Relaxed structures: P4/nmm PrSF(001) on P63/mmc WSe2(0001)

3 cells of PrSF(001) on 5 of WSe2(0001), with [110] along [1-100]; the film is strained by +1.7% and −2.1% in the plane and +0.4% along its normal. The learned potential PET-MAD placed the film on the substrate, for up to three pairs of terminations. DFT then relaxed up to 6 Å on each side of the interface, with the rest of the substrate held and the rest of the film rigid, and the same atoms of each slab alone.

The interface (18 F, 18 Pr, 18 S, 40 Se and 20 W atoms), relaxed in r2SCAN+rVV10:
114
Lattice="0 5.7146 0 -8.2483 -2.8573 0 0 0 60.48" pbc="T T F"
Se -6.592 -1.912 7.514
Se -8.242 0.946 7.514
Se -4.942 0.946 7.514
Se -1.643 0.946 7.514
Se -3.293 3.803 7.514
W -8.245 -0.959 9.178
W -4.945 -0.959 9.178
W -6.595 1.898 9.178
W -3.296 1.898 9.178
W -1.646 4.755 9.178
Se -6.595 -1.912 10.838
Se -8.245 0.945 10.838
Se -4.945 0.945 10.838
Se -1.646 0.945 10.838
Se -3.296 3.802 10.838
Se -4.949 -0.952 14.154
Se -6.599 1.905 14.154
Se -3.299 1.905 14.154
Se 0 1.905 14.154
Se -1.65 4.762 14.154
W -6.599 -1.905 15.821
W -4.949 0.952 15.821
W -1.65 0.952 15.821
W -3.299 3.81 15.821
W 0 3.81 15.821
Se -4.949 -0.952 17.487
Se -6.599 1.905 17.487
Se -3.299 1.905 17.487
Se 0 1.905 17.487
Se -1.65 4.762 17.487
Se -6.599 -1.905 20.696
Se -4.949 0.952 20.696
Se -1.65 0.952 20.696
Se -3.299 3.81 20.696
Se 0 3.81 20.696
W -4.949 -0.952 22.362
W -6.599 1.905 22.362
W -3.299 1.905 22.362
W 0 1.905 22.362
W -1.65 4.762 22.362
Se -6.599 -1.905 24.028
Se -4.949 0.952 24.028
Se -1.65 0.952 24.028
Se -3.299 3.81 24.028
Se 0 3.81 24.028
Se -4.965 -0.965 27.275
Se -6.614 1.899 27.274
Se -3.318 1.892 27.275
Se -0.017 1.902 27.275
Se -1.669 4.756 27.274
W -6.617 -1.911 28.94
W -4.968 0.939 28.941
W -1.666 0.946 28.94
W -3.315 3.796 28.941
W -0.018 3.81 28.938
Se -4.964 -0.972 30.605
Se -6.614 1.901 30.606
Se -3.32 1.885 30.605
Se -0.018 1.911 30.603
Se -1.669 4.758 30.606
S -5.532 0.409 33.889
S -0.033 0.381 33.879
S -2.782 3.268 33.89
Pr -2.782 0.396 34.805
Pr -5.532 3.254 34.805
Pr -0.033 3.255 34.803
F -6.907 -1.034 36.389
F -4.159 -1.031 36.394
F -6.908 1.825 36.395
F -4.156 1.826 36.394
F -1.407 1.823 36.388
F -1.406 4.681 36.396
Pr -5.532 0.396 37.971
Pr -0.033 0.395 37.972
Pr -2.782 3.253 37.971
S -2.783 0.395 38.83
S -5.532 3.252 38.83
S -0.033 3.252 38.83
S -5.532 0.395 40.9
S -0.033 0.395 40.9
S -2.782 3.252 40.9
Pr -2.784 0.395 41.757
Pr -5.533 3.252 41.757
Pr -0.034 3.252 41.757
F -6.908 -1.033 43.342
F -4.158 -1.034 43.341
F -6.907 1.823 43.341
F -4.158 1.824 43.342
F -1.409 1.823 43.341
F -1.409 4.681 43.342
Pr -5.533 0.396 44.927
Pr -0.034 0.396 44.927
Pr -2.783 3.253 44.927
S -2.783 0.395 45.783
S -5.532 3.252 45.783
S -0.033 3.252 45.783
S -5.532 0.395 47.854
S -0.033 0.395 47.854
S -2.782 3.252 47.854
Pr -2.784 0.393 48.731
Pr -5.534 3.25 48.731
Pr -0.035 3.25 48.731
F -6.905 -1.039 50.361
F -4.149 -1.041 50.361
F -6.899 1.816 50.361
F -4.156 1.818 50.361
F -1.4 1.817 50.361
F -1.406 4.676 50.361
Pr -5.529 0.384 52.006
Pr -0.03 0.384 52.006
Pr -2.78 3.241 52.006
S -2.778 0.388 52.943
S -5.527 3.246 52.943
S -0.029 3.246 52.943

The strained slab of P4/nmm PrSF(001) alone (18 F, 18 Pr and 18 S atoms), relaxed in r2SCAN+rVV10:
54
Lattice="0 5.7146 0 -8.2483 -2.8573 0 0 0 33.6" pbc="T T F"
S -5.542 0.382 7.316
S -0.043 0.382 7.316
S -2.792 3.24 7.316
Pr -2.792 0.383 8.257
Pr -5.542 3.24 8.257
Pr -0.043 3.24 8.257
F -6.915 -1.045 9.847
F -4.168 -1.045 9.847
F -6.918 1.812 9.847
F -4.165 1.812 9.847
F -1.419 1.812 9.847
F -1.416 4.669 9.847
Pr -5.542 0.384 11.428
Pr -0.043 0.385 11.428
Pr -2.792 3.242 11.428
S -2.792 0.385 12.288
S -5.542 3.242 12.288
S -0.043 3.242 12.288
S -5.541 0.385 14.359
S -0.042 0.385 14.359
S -2.792 3.242 14.359
Pr -2.793 0.385 15.215
Pr -5.543 3.242 15.215
Pr -0.044 3.242 15.215
F -6.917 -1.043 16.801
F -4.167 -1.044 16.8
F -6.917 1.813 16.8
F -4.168 1.814 16.801
F -1.418 1.813 16.8
F -1.418 4.671 16.801
Pr -5.542 0.386 18.386
Pr -0.043 0.386 18.386
Pr -2.793 3.243 18.386
S -2.792 0.385 19.242
S -5.542 3.242 19.242
S -0.043 3.242 19.242
S -5.541 0.385 21.312
S -0.042 0.385 21.312
S -2.792 3.242 21.312
Pr -2.794 0.383 22.189
Pr -5.543 3.24 22.189
Pr -0.044 3.24 22.189
F -4.159 -1.051 23.819
F -6.915 -1.049 23.82
F -6.908 1.807 23.819
F -4.165 1.808 23.82
F -1.41 1.806 23.819
F -1.416 4.665 23.82
Pr -5.539 0.374 25.464
Pr -0.04 0.374 25.464
Pr -2.789 3.231 25.464
S -2.787 0.378 26.402
S -5.537 3.236 26.402
S -0.038 3.236 26.402
